Relaxed structures: Fm-3m Al(100) on Pnnm PtGe2(101)

5 cells of Al(100) on 1 of PtGe2(101), with [031] along [010]; the film is strained by +2.8% and −1.2% in the plane and −0.7% along its normal. The learned potential PET-MAD placed the film on the substrate, for up to three pairs of terminations. DFT then relaxed up to 6 Å on each side of the interface, with the rest of the substrate held and the rest of the film rigid, and the same atoms of each slab alone.

The interface (Al30Ge20Pt10), relaxed in r2SCAN+rVV10:
60
Lattice="6.2158 0 0 0 6.4652 0 0 0 38.4" pbc="T T F"
Ge 0.83 1.388 7.693
Ge 2.301 4.624 7.689
Pt 3.066 2.34 8.047
Pt 0.062 5.572 8.047
Ge 3.967 0.017 8.163
Ge 5.377 3.249 8.16
Ge 2.303 3.183 10.221
Ge 0.808 6.415 10.227
Pt 3.123 0.797 10.563
Pt 6.203 4.026 10.563
Ge 5.404 1.696 10.956
Ge 3.921 4.928 10.956
Ge 2.319 1.815 12.747
Ge 0.789 5.048 12.747
Pt 0 2.671 13.184
Pt 3.108 5.904 13.184
Ge 5.427 0.295 13.621
Ge 3.897 3.527 13.621
Ge 2.315 0.373 15.381
Ge 0.803 3.592 15.383
Pt 3.098 4.455 15.824
Pt 0.018 1.219 15.851
Ge 5.42 5.32 16.238
Ge 3.908 2.104 16.266
Ge 2.255 5.354 18.027
Ge 0.836 2.17 18.064
Pt 0.019 6.308 18.552
Ge 3.87 0.631 18.68
Pt 3.104 3.061 18.657
Ge 5.426 3.903 18.807
Al 1.467 0.584 20.579
Al 2.733 4.497 20.738
Al 5.217 5.822 20.803
Al 3.897 2 20.867
Al 0.263 3.176 20.991
Al 5.806 1.238 22.743
Al 0.859 5.176 22.725
Al 3.305 6.455 22.695
Al 2.103 2.527 22.785
Al 4.547 3.895 22.782
Al 1.467 0.627 24.707
Al 3.965 1.914 24.723
Al 0.222 3.221 24.702
Al 2.697 4.509 24.712
Al 5.186 5.795 24.713
Al 5.814 1.273 26.69
Al 2.085 2.566 26.69
Al 4.571 3.859 26.69
Al 0.842 5.152 26.69
Al 3.328 6.445 26.69
Al 1.461 0.625 28.69
Al 3.947 1.917 28.69
Al 0.218 3.211 28.69
Al 2.704 4.504 28.69
Al 5.191 5.797 28.69
Al 5.813 1.27 30.709
Al 2.083 2.563 30.709
Al 4.57 3.856 30.709
Al 0.84 5.15 30.709
Al 3.326 6.443 30.709

The strained slab of Fm-3m Al(100) alone (Al30), relaxed in r2SCAN+rVV10:
30
Lattice="6.2158 0 0 0 6.4652 0 0 0 24" pbc="T T F"
Al 1.47 0.631 7.06
Al 3.956 1.924 7.06
Al 0.227 3.217 7.06
Al 2.713 4.51 7.06
Al 5.199 5.803 7.06
Al 5.821 1.278 9.058
Al 2.091 2.571 9.058
Al 4.578 3.864 9.058
Al 0.848 5.157 9.058
Al 3.335 6.45 9.058
Al 1.47 0.632 11.028
Al 3.956 1.925 11.028
Al 0.227 3.218 11.028
Al 2.713 4.511 11.028
Al 5.199 5.804 11.028
Al 5.821 1.279 13.005
Al 2.091 2.572 13.005
Al 4.578 3.865 13.005
Al 0.848 5.158 13.005
Al 3.335 6.451 13.005
Al 1.468 0.63 15.005
Al 3.954 1.923 15.005
Al 0.225 3.216 15.005
Al 2.711 4.509 15.005
Al 5.197 5.802 15.005
Al 5.819 1.276 17.023
Al 2.09 2.569 17.023
Al 4.576 3.862 17.023
Al 0.847 5.155 17.023
Al 3.333 6.448 17.023
